Relaxed surfaces of Hf2Ti3Ge4 (Pnma)

Miller indices refer to the conventional cell with roughly a = 6.7 Å, b = 12.9 Å, c = 6.9 Å. A slab's termination, or an adsorbate's site, needn't be the most stable one. Unless it was free, the lattice is the bulk crystal's, which may come from another functional.

A (241) slab (80 Ge, 40 Hf and 60 Ti atoms), relaxed in r2SCAN+rVV10:
180
Lattice="15.267 0 0 5.9576 17.7284 0 0 0 26.0993" pbc="T T F"
Ge 12.95 5.505 7.442
Ge 14.657 2.439 7.86
Ti 14.688 11.13 7.95
Ge 10.875 2.277 7.979
Hf 3.524 4.806 7.99
Ge 19.962 16.324 8.108
Ge 5.645 3.043 8.159
Hf 10.462 4.998 8.195
Ge 8.433 15.295 8.225
Ti 15.323 5.045 8.319
Ti 8.253 2.545 8.375
Ge 1.753 2.871 8.429
Ti 6.164 0.607 8.51
Ge 10.561 7.998 8.473
Hf 15.72 17.557 8.451
Hf 1.005 0.077 8.644
Ge 17.302 6.905 8.63
Ge 6.78 11.931 8.551
Ge 10.351 11.956 8.63
Ti 12.933 0.789 8.697
Ti 5.664 9.71 8.712
Ti 14.785 14.125 8.674
Ti 6.638 5.356 8.805
Ge 16.799 12.337 8.763
Ti 12.117 10.01 8.931
Hf 11.04 14.718 8.928
Ge 9.858 17.276 8.901
Ti 4.127 12.086 9.011
Ge 12.794 12.535 8.96
Ti 6.124 14.456 8.994
Hf 17.796 15.013 9.186
Ge 13.376 16.165 9.161
Ti 12.795 3.619 9.333
Ge 14.444 9.051 9.398
Hf 17.177 9.663 9.443
Ge 6.924 7.756 9.631
Hf 8.73 10.017 9.63
Hf 12.737 6.885 9.873
Ti 8.589 13.237 10.029
Ge 8.582 4.408 10.141
Hf 3.565 1.881 10.278
Ge 4.707 4.503 10.337
Hf 4.212 7.199 10.278
Ge 8.035 0.785 10.361
Ti 15.313 2.507 10.476
Ti 2.066 4.713 10.454
Ti 9.233 6.949 10.47
Ti 14.63 11.615 10.63
Ge 17.474 17.311 10.566
Ge 14.646 4.97 10.724
Ge 4.246 10.023 10.678
Hf 10.299 2.201 10.802
Ti 6.66 2.837 10.81
Ge 11.039 4.963 10.831
Ti 15.863 7.363 10.835
Ti 8.525 16.068 10.834
Ge 11.017 8.869 10.938
Ge 15.896 13.909 10.932
Ge 19.531 13.93 10.893
Hf 20.243 16.762 10.99
Ti 6.045 11.96 11.125
Ti 13.191 14.22 11.114
Ge 13.061 1.672 11.221
Ti 15.192 16.371 11.18
Hf 11.635 17.097 11.259
Ge 1.301 0.435 11.414
Ge 10.534 14.356 11.448
Hf 11.126 11.709 11.454
Ge 6.673 14.484 11.53
Ti 6.68 5.731 11.569
Hf 17.791 12.013 11.746
Ge 16.022 9.808 11.931
Ge 8.331 11.293 11.97
Hf 6.586 9.008 12.075
Ti 17.715 15.249 12.322
Ge 1.9 2.852 12.415
Ge 2.45 6.492 12.37
Hf 13.286 9.313 12.382
Ge 13.84 6.642 12.49
Ge 5.342 1.648 12.715
Hf 12.743 3.954 12.662
Ti 9.204 4.6 12.734
Ti 11.197 6.783 12.695
Ti 3.054 9.012 12.724
Ge 8.513 7.025 12.927
Ge 13.418 12.127 12.863
Hf 4.18 4.271 12.954
Ti 15.834 4.911 13.028
Ge 4.909 7.079 13.025
Ti 9.701 9.361 13.027
Ti 11.721 0.429 13.071
Hf 8.108 1.069 13.145
Ti 8.545 13.708 13.072
Ge 13.336 15.989 13.074
Ge 4.827 10.942 13.236
Ge 9.733 16.043 13.172
Ti 3.084 0.74 13.365
Hf 14.812 1.386 13.437
Ge 6.946 3.692 13.385
Ti 15.192 14.056 13.375
Ti 7.048 16.285 13.404
Ge 19.673 16.426 13.61
Ge 10.388 2.488 13.684
Hf 4.96 13.756 13.717
Ge 15.796 16.577 13.729
Ti 15.798 7.819 13.777
Hf 11.66 14.061 14.024
Ge 9.914 11.776 14.129
Ge 17.491 13.261 14.168
Hf 15.722 11.056 14.353
Ti 11.566 17.338 14.531
Ge 11.573 8.585 14.569
Hf 7.12 11.36 14.646
Ge 10.988 4.905 14.685
Ge 7.712 8.712 14.651
Hf 6.611 5.972 14.841
Ge 14.494 3.668 14.879
Ti 3.054 6.698 14.919
Ti 5.055 8.849 14.985
Ti 12.201 11.109 14.974
Hf 13.27 6.306 15.109
Ge 13.982 9.139 15.206
Ge 17.617 9.16 15.168
Ge 7.229 14.199 15.161
Ge 1.249 0.377 15.269
Ti 5.628 2.503 15.289
Hf 1.989 3.14 15.297
Ti 9.721 7 15.265
Ti 17.65 15.705 15.264
Ge 12.91 0.371 15.376
Ge 14 13.045 15.421
Ge 16.038 5.758 15.534
Ti 18.882 11.453 15.47
Ti 10.222 0.627 15.645
Ti 12.242 2.833 15.624
Ti 9.013 16.12 15.629
Ge 4.253 4.555 15.738
Ge 7.582 0.837 15.762
Hf 8.723 3.46 15.821
Hf 14.034 15.87 15.822
Ge 3.706 0.932 15.959
Ti 9.657 9.832 16.07
Hf 5.509 16.183 16.227
Hf 9.516 13.052 16.469
Ge 11.322 15.313 16.468
Hf 16.336 13.405 16.657
Ge 19.069 14.018 16.701
Ti 14.76 1.721 16.766
Ge 4.869 6.904 16.938
Hf 15.716 8.056 16.913
Ti 12.122 8.612 17.106
Ge 5.452 10.534 17.14
Ti 14.119 10.983 17.088
Ge 8.388 5.793 17.198
Hf 7.206 8.35 17.171
Ti 6.129 13.059 17.168
Ge 16.714 10.731 17.336
Ti 11.608 17.713 17.295
Ti 14.623 4.551 17.402
Ti 3.461 8.943 17.425
Ti 12.582 13.358 17.387
Hf 11.284 5.263 17.455
Ge 7.895 11.113 17.469
Ge 11.466 11.138 17.548
Ge 16.211 16.163 17.469
Ti 6.124 4.733 17.59
Hf 2.525 5.512 17.648
Ge 7.684 15.071 17.626
Ge 10.535 2.469 17.671
Ti 4.035 2.796 17.725
Ti 12.233 0.295 17.781
Hf 1.826 0.342 17.904
Ge 6.643 2.297 17.941
Ge 9.813 7.773 17.874
Ge 13.551 6.745 17.991
Hf 8.764 0.534 18.109
Ge 1.414 3.063 18.12
Ti 18.825 11.939 18.15
Ge 12.899 2.901 18.239
Ge 20.563 17.563 18.658

A (120) slab (48 Ge, 24 Hf and 36 Ti atoms), relaxed in r2SCAN+rVV10:
108
Lattice="6.8484 0 0 0 18.7027 0 0 0 28.6145" pbc="T T F"
Ge 5.952 14.068 7.295
Ge 6.515 17.96 7.753
Ti 5.825 11.472 7.873
Ti 4.773 16.176 7.862
Ge 4.539 4.083 8.067
Ti 3.485 13.613 8.096
Hf 4.728 1.194 8.364
Ge 2.982 7.772 8.429
Ge 6.635 9.116 8.424
Hf 2.117 10.515 8.48
Ge 1.009 12.981 8.595
Hf 1.112 15.825 8.826
Ti 0.022 3.449 8.851
Hf 5.464 6.495 8.881
Ti 2.403 5.361 9.096
Ge 3.171 17.808 9.132
Ti 1.132 0.632 9.239
Ge 2.562 2.786 9.17
Ge 4.233 11.787 9.793
Ti 4.56 9.167 10.032
Ti 5.714 13.878 10.008
Ge 3.667 15.378 10.116
Ti 6.826 11.163 10.425
Hf 5.678 17.476 10.525
Ge 5.911 1.734 10.589
Ge 0.337 5.404 10.619
Hf 1.172 8.093 10.58
Ge 3.65 6.792 10.891
Hf 4.615 4.076 11.022
Ti 3.412 1.027 11.139
Hf 2.202 13.318 11.11
Ge 2.437 10.456 11.152
Ti 1.205 3.011 11.453
Ge 0.298 15.442 11.522
Ti 2.263 17.027 11.538
Ge 0.845 0.406 11.801
Ge 6.005 9.327 12.148
Ti 5.71 6.714 12.377
Ti 4.58 11.411 12.406
Ge 6.576 12.966 12.426
Ti 3.444 8.707 12.787
Hf 4.631 15.104 12.818
Hf 2.227 5.652 12.884
Ge 4.404 17.988 12.859
Ge 3.161 2.955 13.046
Ge 6.573 4.325 13.168
Hf 5.656 1.638 13.422
Ge 0.969 8.018 13.426
Hf 1.184 10.903 13.499
Ti 0.03 17.301 13.527
Ge 3.15 13.033 13.822
Ti 2.279 0.562 13.877
Ti 1.157 14.58 13.885
Ge 2.588 16.677 14.122
Ge 4.261 6.889 14.493
Ti 4.57 4.302 14.738
Ti 5.692 8.986 14.73
Ge 3.698 10.532 14.792
Ti 6.819 6.265 15.088
Hf 5.664 12.662 15.116
Hf 1.192 3.226 15.193
Ge 5.879 15.548 15.188
Ge 0.276 0.538 15.446
Ge 3.688 1.908 15.568
Hf 4.622 17.914 15.73
Ge 2.445 5.577 15.755
Hf 2.217 8.461 15.796
Ti 3.404 14.858 15.827
Ge 0.273 10.6 16.189
Ti 2.269 12.155 16.208
Ti 1.138 16.852 16.237
Ge 0.843 14.239 16.467
Ge 6.004 4.457 16.813
Ti 4.585 6.538 17.076
Ge 6.55 8.124 17.093
Ti 5.643 1.852 17.161
Ti 3.437 3.836 17.476
Hf 4.647 10.248 17.505
Ge 4.411 13.11 17.463
Hf 2.233 0.787 17.593
Ge 3.199 16.774 17.724
Ge 0.937 3.129 18.026
Hf 5.677 15.473 18.035
Ge 6.512 18.162 17.996
Hf 1.171 6.09 18.09
Ti 0.022 12.403 18.19
Ge 3.181 8.188 18.499
Ti 1.134 9.688 18.606
Ti 2.289 14.398 18.583
Ge 2.616 11.779 18.821
Ge 4.286 2.077 19.444
Ti 5.717 4.231 19.376
Ge 3.678 5.758 19.483
Ti 4.445 18.204 19.519
Hf 1.385 17.071 19.733
Ti 6.827 1.414 19.764
Hf 5.736 7.741 19.788
Ge 5.839 10.585 20.02
Hf 4.732 13.05 20.134
Ge 0.214 14.45 20.19
Ge 3.866 15.793 20.185
Hf 2.121 3.669 20.251
Ge 2.309 0.78 20.547
Ti 3.364 9.953 20.518
Ti 1.024 12.093 20.741
Ti 2.075 7.39 20.753
Ge 0.334 5.606 20.861
Ge 0.897 9.498 21.32

A (021) slab (48 Ge, 24 Hf and 36 Ti atoms), relaxed in r2SCAN+rVV10:
108
Lattice="6.7437 0 0 0 18.8543 0 0 0 28.1251" pbc="T T F"
Ge 1.193 1.473 7.42
Ge 3.516 11.187 7.39
Ge 2.034 16.345 7.482
Hf 3.323 13.937 7.784
Ti 1.008 4.156 7.865
Ti 2.657 8.922 7.901
Ge 4.796 7.362 7.977
Ti 5.634 2.222 8.227
Ti 1.159 11.69 8.238
Ge 2.214 6.375 8.349
Hf 0.091 18.043 8.307
Ge 3.103 2.698 8.52
Hf 0.082 14.682 8.48
Ge 4.616 16.298 8.47
Ti 4.392 4.905 8.634
Ti 5.446 9.712 8.553
Ge 5.45 12.356 8.684
Hf 3.246 18.786 8.865
Ge 1.154 9.589 9.845
Hf 6.712 6.956 9.885
Ge 6.441 4.081 9.981
Ge 2.084 13.385 9.984
Ti 1.089 1.938 10.134
Ti 2.362 16.078 10.128
Ge 5.489 0.567 10.31
Hf 3.429 11.082 10.443
Ti 2.227 4.677 10.482
Ti 4.533 14.157 10.54
Hf 3.315 7.753 10.6
Ge 1.269 18.27 10.781
Ti 4.361 2.778 10.864
Ti 5.692 16.889 10.865
Ge 5.522 9.264 11.105
Hf 0.032 11.873 11.141
Ge 4.637 5.439 11.224
Ge 0.298 14.75 11.18
Hf 3.448 0.039 12.238
Ge 1.28 6.474 12.211
Ge 2.123 2.658 12.304
Ge 3.676 16.036 12.306
Ti 1.063 9.13 12.465
Ti 2.348 13.884 12.565
Ge 4.608 12.469 12.67
Hf 6.67 4.199 12.829
Ti 5.592 7.213 12.904
Ti 1.172 16.602 12.897
Hf 0.073 0.791 12.952
Ge 2.117 11.347 13.049
Ti 4.398 9.956 13.271
Ti 5.676 14.681 13.299
Ge 4.599 2.33 13.42
Hf 3.307 4.93 13.543
Ge 3.088 7.791 13.476
Ge 5.492 17.343 13.548
Ge 6.459 9.099 14.649
Hf 6.679 11.96 14.582
Ge 2.12 18.401 14.577
Ge 1.227 14.56 14.706
Ti 2.304 2.209 14.826
Ti 1.027 6.934 14.854
Ge 5.489 5.543 15.076
Ti 4.544 0.288 15.228
Ti 2.22 9.677 15.221
Hf 3.445 16.099 15.173
Hf 3.298 12.691 15.296
Ge 1.236 4.421 15.455
Ti 5.72 3.006 15.56
Ti 4.435 7.76 15.66
Ge 0.304 0.853 15.819
Ge 5.494 14.232 15.821
Ge 4.651 10.415 15.914
Hf 0.076 16.851 15.887
Ge 3.67 2.14 16.945
Ge 1.265 11.451 16.901
Hf 3.404 5.017 16.984
Ge 2.15 7.626 17.02
Ti 2.32 0.001 17.26
Ti 0.989 14.112 17.261
Ge 4.64 17.474 17.344
Hf 6.687 9.136 17.525
Ti 1.161 2.733 17.585
Ti 5.599 12.213 17.643
Hf 0.057 5.808 17.682
Ge 2.117 16.323 17.815
Ti 5.734 0.812 17.997
Ti 4.461 14.952 17.991
Ge 5.455 3.505 18.141
Ge 3.069 12.808 18.144
Hf 3.34 9.934 18.24
Ge 4.526 7.301 18.28
Hf 6.618 16.958 19.26
Ge 2.078 4.534 19.442
Ti 1.02 11.985 19.491
Hf 3.454 2.208 19.645
Ti 2.074 7.178 19.572
Ge 6.475 14.192 19.605
Ge 1.244 0.592 19.655
Ge 5.586 10.514 19.776
Hf 3.463 17.701 19.818
Ti 4.531 5.199 19.887
Ti 2.262 14.667 19.898
Ge 1.425 9.528 20.148
Ti 6.029 7.968 20.224
Hf 6.695 2.953 20.342
Ti 4.38 12.734 20.26
Ge 5.406 0.545 20.643
Ge 0.144 5.703 20.735
Ge 4.565 15.416 20.705

A (142) slab (80 Ge, 40 Hf and 60 Ti atoms), relaxed in r2SCAN+rVV10:
180
Lattice="15.1265 0 0 -6.2012 17.8054 0 0 0 26.0443" pbc="T T F"
Ge 13.427 0.207 7.764
Ge 9.716 0.489 7.751
Ge 3.272 13.251 7.802
Hf -3.711 15.819 7.923
Ge 13.385 4.128 7.998
Ti -2.641 9.376 8.016
Ge -1.676 17.757 8.128
Ti -0.097 2.293 8.212
Hf 7.884 15.356 8.174
Ti 3.048 15.743 8.202
Ti 7.137 0.184 8.283
Hf 8.459 2.948 8.313
Ge 6.518 4.972 8.267
Ge 7.524 12.579 8.331
Ge 2.382 3.48 8.431
Ge -5.535 17.605 8.449
Ti 11.781 1.977 8.497
Ge 9.977 13.651 8.533
Ge 8.142 8.614 8.616
Ti 3.434 10.858 8.593
Ti -0.664 15.355 8.646
Hf 5.047 2.608 8.716
Ti 12.389 6.353 8.712
Ge 4.551 8.537 8.651
Ge -0.646 7.938 8.764
Hf 3.937 5.812 8.864
Ti 8.852 6.004 9.019
Ge 10.538 8.095 9.031
Ti 1.939 8.328 8.978
Ge 10.747 4.286 9.099
Ti -0.243 10.43 9.094
Hf 0.415 5.372 9.19
Hf 9.798 10.854 9.319
Ti 5.405 16.9 9.272
Ge -0.738 12.97 9.483
Hf 6.477 10.432 9.704
Hf 5.422 13.715 9.672
Ge -2.676 11.151 9.871
Ti 6.453 7.221 9.979
Hf 2.537 0.939 10.08
Ge 1.27 16.05 10.082
Hf 1.924 13.268 10.192
Ge -2.543 16.136 10.244
Ge 7.214 1.892 10.332
Ti -3.205 13.64 10.266
Ti 9.145 0.236 10.367
Ti -5.171 15.786 10.442
Ge 0.532 2.974 10.622
Ge 1.719 10.406 10.607
Hf 14.178 0.527 10.711
Ti -2.634 8.747 10.732
Ge 3.717 15.51 10.745
Ge 7.315 15.697 10.673
Ti 6.375 4.309 10.843
Ti 8.473 13.229 10.765
Ti -0.577 17.671 10.778
Ge 11.558 1.244 10.919
Hf 13.009 3.696 10.875
Ge 2.145 6.546 10.865
Ge 4.163 11.62 10.916
Ge -1.494 6.369 11.018
Ti 2.925 3.989 11.134
Ti 10.991 6.187 11.135
Ti 8.954 8.387 11.217
Ge 4.733 2.242 11.42
Hf 9.529 3.274 11.363
Hf 3.868 8.743 11.424
Ge 8.374 5.92 11.475
Ge 4.609 5.997 11.486
Ti -0.629 14.791 11.507
Ge 8.439 10.882 11.724
Hf 0.382 8.355 11.845
Hf -0.593 11.543 11.952
Ge 6.493 8.985 12.136
Ti 0.446 5.131 12.302
Hf 11.059 11.155 12.381
Ge -4.789 13.927 12.365
Ge 6.542 14.001 12.385
Ge -4.942 17.672 12.358
Hf 5.428 16.663 12.507
Ti 6.029 11.521 12.614
Ti 3.952 13.699 12.65
Ti -3.133 15.941 12.686
Ge 1.328 13.57 12.798
Ge 9.588 0.883 12.851
Ge 10.844 8.318 12.874
Ge -2.356 13.385 12.926
Hf 1.973 16.212 12.895
Ti 0.368 2.19 13.031
Ti 2.469 11.161 12.958
Ti 8.557 15.615 13.014
Hf 6.952 1.593 13.149
Ge 11.281 4.42 13.118
Ti 6.457 6.644 13.086
Ge 7.597 4.236 13.246
Ge -1.919 9.487 13.171
Ge -0.663 16.922 13.193
Ti 12.059 1.864 13.358
Ti 4.974 4.106 13.394
Ti 2.896 6.284 13.43
Hf 3.498 1.143 13.537
Ge 13.867 0.134 13.686
Ge 2.383 3.804 13.66
Ge 13.715 3.878 13.679
Hf -2.134 6.65 13.663
Ti 8.479 12.674 13.743
Ge 2.433 8.82 13.909
Hf 9.519 6.263 14.092
Hf 8.543 9.451 14.199
Ge 0.486 6.923 14.32
Ti 9.554 3.015 14.538
Hf 5.057 9.062 14.62
Ge 4.317 11.808 14.558
Ge 0.551 11.885 14.569
Ge 4.193 15.563 14.624
Hf -0.603 14.531 14.681
Ti -0.028 9.419 14.828
Ti -2.066 11.618 14.909
Ti 6 13.816 14.91
Ge 10.419 11.436 15.026
Ge 4.763 6.185 15.129
Ge -2.632 16.561 15.125
Ge 6.781 11.26 15.18
Ti 2.55 13.496 15.202
Hf -4.083 14.109 15.169
Ti 9.503 0.135 15.266
Ge 5.209 2.295 15.3
Ti 0.452 4.576 15.28
Ti 11.559 9.058 15.312
Hf -5.253 17.279 15.334
Ge 1.611 2.108 15.372
Ge 7.206 7.399 15.438
Ge 8.393 14.832 15.422
Ti 14.097 2.019 15.603
Ge 1.711 15.913 15.712
Ti -0.22 17.57 15.677
Ge 11.468 1.669 15.8
Ti 12.131 4.166 15.779
Hf 7.002 4.537 15.852
Ge 7.655 1.755 15.962
Hf 6.389 16.867 15.964
Ti 2.472 10.585 16.065
Ge 11.601 6.654 16.174
Hf 2.448 7.373 16.34
Hf 3.503 4.09 16.372
Ge 9.664 4.835 16.561
Hf -0.873 6.951 16.725
Ti 3.521 0.905 16.772
Hf 8.51 12.433 16.854
Ge -1.822 13.52 16.945
Ti 9.168 7.376 16.95
Ge -1.613 9.71 17.013
Ti 0.074 11.801 17.026
Ti 6.986 9.478 17.066
Hf 4.988 11.993 17.181
Ge 9.571 9.867 17.28
Ti -3.464 11.453 17.332
Hf 3.878 15.198 17.328
Ti 9.589 2.45 17.398
Ge 0.784 9.191 17.429
Ge 4.374 9.269 17.393
Ge -1.052 4.154 17.511
Ti 5.492 6.947 17.451
Ti -2.856 15.828 17.547
Ge 14.461 0.2 17.596
Ge 6.543 14.326 17.614
Ge 1.401 5.227 17.713
Hf 0.466 14.857 17.732
Ti 5.878 2.063 17.842
Ge 2.407 12.833 17.777
Ti 9.022 15.513 17.832
Ti 1.789 17.621 17.761
Ge 10.601 0.048 17.916
Hf 1.041 2.449 17.871
Ti 11.566 8.43 18.028
Ge -4.46 13.677 18.046
Hf 12.636 1.987 18.121
Ge 5.654 4.555 18.242
Ge -0.79 17.316 18.293
Ge -4.501 17.598 18.28

A (112) slab (64 Ge, 32 Hf and 48 Ti atoms), relaxed in r2SCAN+rVV10 with the first 55 atoms held:
144
Lattice="14.6068 0 0 -6.2269 13.7854 0 0 0 27.4826" pbc="T T F"
Ti 1.669 10.303 11.521
Ti 3.896 1.282 11.646
Ti 8.267 3.723 11.7
Hf -0.51 5.937 11.721
Hf 3.739 12.731 11.665
Hf 8.89 11.251 11.997
Ti 0.113 13.465 12.018
Ti 10.711 2.121 12.072
Hf 4.641 4.456 12.053
Ti 6.711 6.884 12.197
Ge -3.222 9.901 12.283
Ge -1.449 3.269 12.432
Ti 11.125 5.014 12.438
Ge 6.263 2.308 12.531
Hf 13.56 0.57 12.594
Ge 1.9 5.113 12.672
Hf 3.084 7.56 12.651
Ti 9.568 8.175 12.936
Ge 0.344 8.427 12.903
Ti -0.774 10.794 13.091
Ge 8.754 5.781 13.246
Ge 7.197 9.26 13.188
Ge 3.673 10.303 13.162
Ge 2.74 2.813 13.444
Ge 1.593 12.076 13.528
Ge -1.93 13.119 13.501
Ti 6.04 11.586 13.599
Ge 11.15 0.167 13.787
Ti 1.925 0.419 13.754
Hf 8.409 1.034 14.039
Ge 9.593 3.481 14.017
Hf -2.067 8.024 14.095
Ge 5.23 6.286 14.159
Ti 0.369 3.58 14.251
Ge -1.665 5.325 14.258
Ge 8.488 12.478 14.407
Ti 4.783 1.709 14.492
Hf 6.852 4.138 14.637
Ti 0.783 6.473 14.618
Ti 5.154 8.915 14.671
Hf -3.623 11.128 14.693
Hf 12.003 2.657 14.968
Ti 3.226 4.871 14.99
Ti 7.597 7.312 15.044
Hf 1.528 9.648 15.024
Ti 3.597 12.076 15.169
Ge -0.108 1.308 15.255
Ge 10.045 8.461 15.404
Ti 8.011 10.205 15.41
Ge 3.15 7.5 15.502
Hf 10.447 5.761 15.566
Ge -1.213 10.304 15.644
Hf -0.029 12.752 15.622
Ti 6.454 13.367 15.908
Ge -2.77 13.618 15.875
Ge 2.61 6.376 7.466
Ge 4.294 2.713 7.613
Ti 2.016 3.908 7.884
Ge -1.758 8.592 8.106
Ge 5.37 9.807 8.126
Ge 0.25 2.062 8.418
Ti 0.293 7.033 8.458
Hf -2.047 11.209 8.466
Ti 4.591 5.127 8.553
Ti 0.748 9.825 8.688
Ti 5.163 12.34 8.786
Hf 2.625 0.782 8.906
Hf 6.596 7.621 8.95
Ti 3.31 8.278 9.003
Ge -4.662 11.853 9.009
Ti 7.558 10.724 9.108
Ge -0.188 4.685 9.237
Hf -2.552 6.122 9.24
Ti 9.736 1.639 9.281
Hf 1.554 13.052 9.311
Ge 3.141 10.892 9.438
Ti 7.981 13.651 9.492
Ge -1.168 13.647 9.584
Hf 6.152 2.306 9.738
Hf -4.055 9.21 9.741
Ge 6.894 5.047 9.92
Ti 12.741 2.881 9.963
Ge 3.452 3.223 9.959
Ge 10.39 4.049 10.045
Ti 2.293 5.576 10.139
Ge 11.818 0.564 10.281
Ge 1.235 7.96 10.539
Ge -0.329 11.404 10.496
Ti 9.198 6.373 10.585
Ge 4.648 6.839 10.594
Ti -1.188 9.03 10.74
Ge 8.094 8.764 10.767
Ge 6.485 12.064 11.048
Hf 5.279 9.631 11.079
Ge 8.33 1.121 11.222
Hf 1.032 2.826 11.151
Ti -2.761 12.148 11.207
Ge 1.441 0.104 11.296
Ge -3.021 7.313 11.493
Ti 2.337 2.235 16.024
Ge 10.251 0.64 16.203
Ge 6.816 1.695 16.151
Ge 5.621 10.988 16.177
Ge -0.381 7.987 16.405
Ge 1.121 4.567 16.455
Ti 9.152 3.016 16.59
Ge 4.722 3.494 16.583
Ge 8.011 5.401 16.765
Ti -1.272 5.635 16.753
Hf 5.274 6.255 17.021
Ge 6.469 8.675 16.989
Hf -5.194 13.224 17.047
Ge 2.099 11.511 17.087
Ti -2.731 8.807 17.202
Ge 11.647 3.829 17.421
Ti 1.668 6.915 17.488
Hf 3.742 9.348 17.547
Ti -2.318 11.686 17.595
Hf -0.365 2.501 17.664
Ge -4.717 10.547 17.658
Ti 8.113 0.317 17.844
Hf 8.871 7.864 17.839
Hf 4.698 1.001 17.867
Ti 0.125 10.01 17.941
Ti 4.534 12.5 18.06
Ti 6.855 3.466 18.166
Hf 7.238 10.979 18.342
Ti 11.176 1.538 18.367
Hf 2.869 4.103 18.436
Ge 11.295 6.642 18.429
Ge 6.994 13.72 18.488
Ge 2.1 1.501 18.615
Ge -0.107 12.541 18.691
Ti 9.545 4.75 18.808
Ge 0.282 5.015 18.851
Ti -0.771 7.38 18.955
Ge 7.246 5.927 19.194
Ge 3.622 6.884 19.22
Ge 8.823 2.35 19.332
Ti 5.839 8.156 19.476
Ge 1.712 8.666 19.461
Ge 4.958 10.569 19.778
Hf 2.341 11.441 19.763
Ge 9.651 0.082 20.006
